Relaxed point defects in Sn2NaI5 (Cmcm)

Each is one defect in a periodic cell, named by the atoms that it adds and removes. Nearby atoms may have rearranged, and its site needn't be the most stable one. Unless it was free, the lattice is the bulk crystal's, which may come from another functional.

One Sn vacancy (I40Na8Sn15), relaxed in r2SCAN:
63
Lattice="-12.7021 0 0 -12.7021 14.2437 0 -12.7021 0 -15.7862" pbc="T T T"
Sn -28.537 9.167 -15.016
Sn -22.271 9.167 -15.016
Sn -19.053 2.201 -14.932
I -22.235 2.302 -14.924
I -15.871 2.302 -14.924
I -25.404 9.233 -14.895
I -31.755 9.374 -14.839
I -28.581 6.322 -13.92
I -22.227 6.322 -13.92
I -25.404 13.368 -13.765
I -31.755 13.46 -13.848
Na -25.404 10.789 -11.96
Na -22.273 3.603 -11.919
Na -15.834 3.603 -11.919
I -19.053 3.328 -11.817
I -28.593 10.276 -11.792
I -22.216 10.276 -11.792
Na -31.755 10.794 -11.85
I -12.702 3.27 -11.726
I -22.215 6.304 -9.783
I -15.891 6.304 -9.783
I -31.755 13.42 -9.789
I -25.404 13.397 -9.793
Sn -12.702 2.089 -8.951
I -15.886 2.229 -8.869
I -9.518 2.229 -8.869
I -25.404 9.306 -8.888
Sn -19.053 2.083 -8.812
Sn -22.253 9.153 -8.826
Sn -15.853 9.153 -8.826
I -19.053 9.332 -8.822
Sn -22.248 5.022 -6.967
Sn -15.858 5.022 -6.967
Sn -19.053 12.195 -6.966
I -19.053 4.891 -6.929
I -12.702 4.89 -6.901
I -28.578 12.017 -6.921
I -22.23 12.017 -6.921
Sn -25.404 12.264 -6.886
I -6.351 0.789 -5.986
I -22.241 7.894 -5.982
I -15.865 7.894 -5.982
I -12.702 0.757 -5.928
I -15.891 3.817 -3.966
I -9.513 3.817 -3.966
Na -12.702 3.368 -3.897
Na -6.351 3.459 -3.931
Na -22.248 10.55 -3.887
Na -15.858 10.55 -3.887
I -19.053 11.113 -3.928
I -25.404 11.191 -3.922
I -6.351 0.806 -1.903
I -15.963 7.969 -1.918
I -9.441 7.969 -1.918
I -12.702 0.942 -1.704
I -12.702 5.031 -1.092
I -6.351 4.901 -0.951
I -22.232 12.098 -0.901
I -15.874 12.098 -0.901
Sn -15.778 4.858 -0.784
Sn -9.626 4.858 -0.784
Sn -19.053 12.25 -0.797
Sn -12.702 12.557 -0.722
